Relaxed surfaces of NdNi2Bi2 (P4/nmm)

Miller indices refer to the conventional cell with roughly a = 4.7 Å, c = 10.2 Å. A slab's termination, or an adsorbate's site, needn't be the most stable one. Unless it was free, the lattice is the bulk crystal's, which may come from another functional.

A (102) slab (16 Bi, 8 Nd and 16 Ni atoms), relaxed in r2SCAN with the first 12 atoms held:
40
Lattice="4.6209 0 0 0 13.695 0 0 0 29.1721" pbc="T T F"
Bi 1.155 2.63 12.883
Bi 3.466 6.049 12.879
Ni 3.466 3.56 13.734
Bi 3.466 10.408 13.734
Nd 3.466 0.284 13.868
Ni 3.466 7.923 14.592
Ni 1.155 11.334 14.58
Nd 1.155 5.277 15.304
Ni 1.155 2.001 15.439
Bi 1.155 8.849 15.439
Bi 3.466 2.931 16.289
Bi 1.155 13.207 16.293
Bi 1.155 0.809 8.028
Bi 1.155 5.421 8.851
Nd 1.155 11.25 9.099
Ni 1.155 2.943 9.346
Bi 3.466 9.043 9.311
Ni 1.155 7.839 9.644
Bi 3.466 13.647 10.056
Ni 3.466 6.522 10.253
Nd 3.466 3.503 10.639
Ni 1.155 0.968 10.849
Ni 3.466 11.11 11.098
Ni 1.155 5.878 11.454
Nd 1.155 8.585 12.101
Bi 1.155 12.244 12.102
Bi 3.466 7.013 17.07
Nd 3.466 10.671 17.071
Ni 3.466 13.378 17.718
Ni 1.155 8.146 18.074
Ni 3.466 4.593 18.323
Nd 1.155 2.059 18.533
Ni 1.155 12.735 18.919
Bi 1.155 5.61 19.116
Ni 3.466 11.418 19.528
Ni 3.466 2.618 19.826
Bi 1.155 10.213 19.861
Nd 3.466 8.006 20.074
Bi 3.466 0.14 20.321
Bi 3.466 4.752 21.144

A (102) slab (16 Bi, 8 Nd and 16 Ni atoms), relaxed in r2SCAN with the first 19 atoms held:
40
Lattice="4.6209 0 0 0 13.695 0 0 0 30.7307" pbc="T T F"
Ni 1.155 0.757 12.017
Nd 1.155 8.396 12.74
Ni 1.155 5.119 12.875
Bi 1.155 11.967 12.875
Bi 1.155 2.63 13.73
Bi 3.466 6.049 13.726
Ni 3.466 3.56 14.58
Bi 3.466 10.408 14.58
Nd 3.466 0.284 14.715
Ni 3.466 7.923 15.439
Ni 1.155 11.334 15.427
Nd 1.155 5.277 16.151
Ni 1.155 2.001 16.285
Bi 1.155 8.849 16.285
Bi 3.466 2.931 17.136
Bi 1.155 13.207 17.14
Ni 3.466 0.442 17.99
Bi 3.466 7.289 17.99
Nd 3.466 10.86 18.125
Bi 3.466 3.346 7.289
Ni 1.155 4.118 8.298
Nd 3.466 6.425 8.363
Ni 3.466 1.179 8.68
Bi 1.155 1.658 9.421
Ni 1.155 7.96 9.949
Bi 3.466 9.221 10.144
Bi 1.155 5.475 10.414
Bi 3.466 13.426 10.957
Ni 3.466 6.703 11.119
Nd 3.466 3.209 11.344
Ni 3.466 10.947 12.045
Ni 3.466 4.836 18.815
Ni 1.155 8.112 18.827
Nd 1.155 2.294 19.283
Ni 1.155 12.656 19.754
Bi 1.155 5.6 19.865
Bi 1.155 9.961 20.593
Bi 3.466 0.417 20.683
Ni 3.466 11.54 20.835
Nd 1.155 12.464 22.335

A (100) slab (12 Bi, 6 Nd and 12 Ni atoms), relaxed in r2SCAN with the first 10 atoms held:
30
Lattice="4.6209 0 0 0 10.1064 0 0 0 27.0723" pbc="T T F"
Ni 3.466 0 12.381
Bi 1.155 1.26 12.381
Ni 1.155 3.799 12.381
Bi 3.466 5.053 12.381
Nd 1.155 7.779 12.381
Ni 1.155 0 14.691
Nd 3.466 2.327 14.691
Bi 1.155 5.053 14.691
Ni 3.466 6.308 14.691
Bi 3.466 8.846 14.691
Bi 3.466 5.134 7.311
Bi 1.155 1.284 7.557
Ni 1.155 3.9 7.762
Nd 1.155 7.648 8.134
Ni 3.466 0.246 8.281
Ni 3.466 6.196 9.823
Ni 1.155 10.077 9.865
Nd 3.466 2.415 9.989
Bi 1.155 4.994 10.022
Bi 3.466 8.747 10.235
Bi 1.155 1.359 16.837
Bi 3.466 5.112 17.05
Nd 1.155 7.691 17.083
Ni 3.466 0.029 17.207
Ni 1.155 3.911 17.249
Ni 1.155 9.861 18.791
Nd 3.466 2.458 18.939
Ni 3.466 6.207 19.311
Bi 3.466 8.822 19.515
Bi 1.155 4.973 19.762

A (112) slab (16 Bi, 8 Nd and 16 Ni atoms), relaxed in r2SCAN with the first 20 atoms held:
40
Lattice="6.535 0 0 0 12.0352 0 0 0 25.1329" pbc="T T F"
Ni 3.267 2.636 10.504
Bi 3.267 8.658 10.507
Nd 0 9.554 11.086
Bi 1.634 0.695 11.195
Bi 4.901 0.695 11.195
Ni 1.634 6.713 11.195
Ni 4.901 6.713 11.195
Nd 0 3.871 11.303
Bi 3.267 4.767 11.882
Ni 3.267 10.789 11.885
Ni 0 0.861 13.248
Bi 0 6.884 13.251
Nd 3.267 7.779 13.83
Ni 1.634 4.938 13.938
Ni 4.901 4.938 13.938
Bi 1.634 10.956 13.938
Bi 4.901 10.956 13.938
Nd 3.267 2.097 14.047
Bi 0 2.993 14.626
Ni 0 9.015 14.629
Bi 0 10.417 7.622
Bi 1.724 2.281 8.118
Bi 4.811 2.281 8.118
Ni 0 4.042 8.438
Nd 3.267 11.304 8.697
Nd 3.267 5.37 8.856
Ni 1.294 8.575 8.882
Ni 5.241 8.575 8.882
Ni 0 0.514 9.133
Bi 0 6.388 9.121
Bi 3.267 5.263 16.012
Ni 3.267 11.137 16
Ni 1.973 3.076 16.251
Ni 4.562 3.076 16.251
Nd 0 6.28 16.277
Nd 0 0.347 16.436
Ni 3.267 7.609 16.695
Bi 1.544 9.37 17.015
Bi 4.991 9.37 17.015
Bi 3.267 1.234 17.511

A (211) slab (24 Bi, 12 Nd and 24 Ni atoms), relaxed in r2SCAN with the first 24 atoms held:
60
Lattice="10.3327 0 0 -4.1331 10.3155 0 0 0 28.1341" pbc="T T F"
Nd -0.517 10.002 11.729
Nd 6.716 4.453 11.809
Ni 1.55 2.173 12.275
Bi 4.65 7.331 12.275
Bi 6.716 0.939 12.528
Ni -0.517 6.102 12.527
Bi -0.517 3.615 13.035
Ni 2.583 8.767 13.036
Ni 4.65 2.38 13.288
Bi -2.583 7.538 13.288
Nd 9.816 0.101 13.754
Nd 2.583 4.867 13.834
Ni 7.75 2.587 14.3
Bi 0.517 7.745 14.3
Bi 2.583 1.353 14.553
Ni 5.683 6.516 14.551
Bi 5.683 4.029 15.06
Ni -1.55 9.181 15.061
Ni 0.517 2.794 15.312
Bi 3.616 7.952 15.312
Nd 5.683 0.515 15.779
Nd -1.55 5.281 15.859
Ni 3.616 3.001 16.325
Bi 6.716 8.159 16.325
Bi 2.369 6.207 7.989
Nd 4.675 3.748 8.309
Bi 4.533 0.155 8.448
Bi 5.494 7.059 8.777
Ni 0.767 7.981 9.017
Bi 7.721 2.622 9.057
Ni 7.14 5.115 9.145
Ni 2.797 1.512 9.804
Bi -1.546 6.986 9.938
Nd 3.425 9.49 9.939
Nd 0.364 4.16 10.009
Ni 5.45 1.77 10.305
Ni 3.651 5.863 10.321
Bi 0.523 0.5 10.442
Ni 6.723 8.264 10.959
Bi 3.565 3.446 11.217
Ni 8.847 1.918 11.325
Bi 1.537 7.078 11.266
Bi 8.886 1.302 16.445
Ni 1.656 7.18 16.818
Ni 7.129 3.15 17.08
Bi 1.531 4.549 17.168
Ni 3.665 9.378 17.51
Ni -0.697 3.396 17.644
Bi -0.601 8.231 17.649
Nd 1.845 0.812 17.701
Nd 4.794 5.648 17.753
Ni 5.117 2.191 17.921
Ni 1.234 10.012 18.438
Ni 7.403 7.096 18.498
Ni 3.071 3.106 18.644
Bi 7.87 4.652 19.111
Nd 7.47 1.317 19.337
Bi 2.555 7.884 19.27
Bi 5.647 8.85 19.422
Bi 4.205 1.347 20.162

A (110) slab (16 Bi, 8 Nd and 16 Ni atoms), relaxed in r2SCAN with the first 14 atoms held:
40
Lattice="6.535 0 0 0 10.1064 0 0 0 28.59" pbc="T T F"
Ni 1.634 0 12.661
Ni 4.901 0 12.661
Bi 1.634 5.053 12.661
Bi 4.901 5.053 12.661
Bi 3.267 1.26 14.295
Nd 0 2.327 14.295
Ni 3.267 3.799 14.295
Ni 0 6.308 14.295
Nd 3.267 7.779 14.295
Bi 0 8.846 14.295
Ni 1.634 0 15.929
Ni 4.901 0 15.929
Bi 1.634 5.053 15.929
Bi 4.901 5.053 15.929
Bi 3.267 0.677 7.526
Nd 0 2.228 8.23
Ni 3.267 2.944 8.657
Bi 1.647 5.025 9.078
Bi 4.888 5.025 9.078
Ni 2.031 0.499 9.796
Ni 4.504 0.499 9.796
Ni 0 3.941 10.907
Ni 3.267 6.143 10.884
Bi 3.267 8.705 11.096
Bi 0 1.322 11.181
Nd 0 7.672 11.2
Nd 3.267 2.575 11.265
Nd 0 7.532 17.325
Nd 3.267 2.435 17.39
Bi 3.267 8.784 17.409
Bi 0 1.401 17.494
Ni 0 3.963 17.706
Ni 3.267 6.166 17.683
Ni 1.236 9.608 18.794
Ni 5.299 9.608 18.794
Bi 1.62 5.081 19.512
Bi 4.915 5.081 19.512
Ni 0 7.163 19.933
Nd 3.267 7.879 20.36
Bi 0 9.43 21.064

A (201) slab (20 Bi, 10 Nd and 20 Ni atoms), relaxed in r2SCAN with the first 18 atoms held:
50
Lattice="4.6209 0 0 0 20.7343 0 0 0 26.7818" pbc="T T F"
Bi 3.466 10.308 11.419
Nd 1.155 0.981 11.657
Ni 3.466 12.783 11.985
Bi 3.466 3.639 12.265
Bi 1.155 14.006 12.265
Ni 1.155 4.862 12.544
Nd 3.466 16.664 12.872
Bi 1.155 7.336 13.11
Ni 3.466 8.565 13.391
Ni 1.155 18.932 13.391
Bi 3.466 20.161 13.672
Nd 1.155 10.833 13.91
Ni 3.466 1.901 14.237
Bi 1.155 3.124 14.517
Bi 3.466 13.491 14.517
Ni 1.155 14.714 14.797
Nd 3.466 5.782 15.125
Bi 1.155 17.189 15.362
Bi 3.466 6.819 7.584
Bi 1.155 9.363 7.923
Nd 3.466 17.88 8.823
Ni 1.155 7.043 9.01
Bi 3.466 0.521 9.056
Ni 3.466 8.85 9.2
Ni 1.155 19.956 9.423
Bi 3.466 14.486 9.467
Bi 1.155 4.392 9.585
Ni 3.466 3.012 9.839
Nd 1.155 12.053 9.804
Ni 1.155 15.555 10.126
Ni 1.155 9.035 10.647
Nd 3.466 6.623 10.924
Bi 1.155 17.98 11.007
Ni 3.466 19.425 11.063
Ni 1.155 8.072 15.718
Bi 3.466 9.517 15.775
Nd 1.155 0.14 15.858
Ni 3.466 18.462 16.135
Ni 3.466 11.942 16.656
Ni 1.155 3.75 16.943
Nd 3.466 15.444 16.978
Bi 3.466 2.371 17.197
Bi 1.155 13.011 17.315
Ni 3.466 7.541 17.359
Ni 1.155 18.647 17.581
Bi 1.155 6.242 17.726
Ni 3.466 20.454 17.771
Nd 1.155 9.617 17.959
Bi 3.466 18.134 18.859
Bi 1.155 20.678 19.198

A (113) slab (40 Bi, 20 Nd and 40 Ni atoms), relaxed in r2SCAN with the first 40 atoms held:
100
Lattice="13.07 0 0 3.2675 14.0794 0 0 0 27.2473" pbc="T T F"
Ni 6.535 10.645 11.426
Ni 13.07 10.645 11.426
Bi 4.901 8.607 11.726
Bi 8.169 8.607 11.726
Bi 11.436 8.607 11.726
Bi 14.704 8.607 11.726
Ni 6.535 6.569 12.025
Ni 13.07 6.569 12.025
Nd 3.267 11.701 12.451
Nd 9.802 11.701 12.451
Bi 3.267 2.472 12.603
Bi 9.802 2.472 12.603
Ni 1.634 0.43 12.898
Ni 4.901 0.43 12.898
Ni 8.169 0.43 12.898
Ni 11.436 0.43 12.898
Bi 6.535 12.467 13.194
Bi 13.07 12.467 13.194
Nd 6.535 3.238 13.346
Nd 13.07 3.238 13.346
Ni 3.267 8.37 13.772
Ni 9.802 8.37 13.772
Bi 1.634 6.332 14.071
Bi 4.901 6.332 14.071
Bi 8.169 6.332 14.071
Bi 11.436 6.332 14.071
Ni 3.267 4.294 14.37
Ni 9.802 4.294 14.37
Nd 6.535 9.426 14.796
Nd 13.07 9.426 14.796
Bi 6.535 0.197 14.949
Bi 13.07 0.197 14.949
Ni 4.901 12.234 15.244
Ni 8.169 12.234 15.244
Ni 11.436 12.234 15.244
Ni 14.704 12.234 15.244
Bi 3.267 10.192 15.539
Bi 9.802 10.192 15.539
Nd 3.267 0.963 15.691
Nd 9.802 0.963 15.691
Bi 3.194 6.776 7.906
Bi 9.866 6.78 7.902
Nd 13.063 2.507 8.11
Bi 3.334 2.379 8.212
Bi 9.724 2.384 8.206
Ni 1.974 4.607 8.768
Ni 11.088 4.608 8.758
Ni 4.417 4.692 8.847
Ni 8.643 4.696 8.84
Nd 13.058 7.583 9.047
Bi 8.019 10.689 9.039
Bi 14.552 10.708 9.038
Nd 6.518 7.522 9.06
Bi 4.887 10.844 9.113
Bi 11.407 10.888 9.153
Ni 3.292 8.763 9.647
Ni 9.85 8.769 9.645
Ni 3.072 12.514 9.753
Ni 9.558 12.521 9.837
Bi 6.533 4.521 10.3
Nd 6.525 13.769 10.26
Nd 13.085 13.783 10.261
Ni 1.839 2.622 10.404
Ni 4.657 2.632 10.44
Ni 8.407 2.632 10.435
Ni 11.22 2.626 10.397
Bi 13.064 4.62 10.422
Bi 13.069 0.688 10.83
Bi 6.534 0.758 10.773
Nd 9.777 5.517 11.149
Nd 3.281 5.521 11.156
Ni 6.626 5.964 16.2
Ni 13.115 6.076 16.153
Bi 8.092 3.713 16.263
Bi 4.869 3.978 16.4
Bi 11.422 4.034 16.593
Bi 1.631 3.881 16.676
Nd 3.275 7.226 16.804
Nd 9.828 7.182 16.813
Ni 12.847 1.781 17.133
Ni 11.797 10.053 17.138
Ni 14.333 10.074 17.129
Ni 5.257 9.846 17.168
Ni 7.803 9.916 17.153
Ni 6.063 1.677 17.33
Bi 6.481 12.149 17.392
Bi 13.041 12.293 17.433
Nd 3.207 12.804 17.789
Nd 9.719 12.847 17.823
Bi 13.089 7.947 17.995
Bi 6.598 7.782 18.104
Ni 10.748 0.496 18.192
Ni 3.619 2.706 18.172
Ni 4.081 0.283 18.284
Ni 9.593 3.264 18.293
Bi 1.673 1.287 19.04
Nd 6.824 4.509 18.952
Bi 8.248 1.272 19.163
Bi 11.735 2.368 19.531
Bi 5.269 1.777 19.983
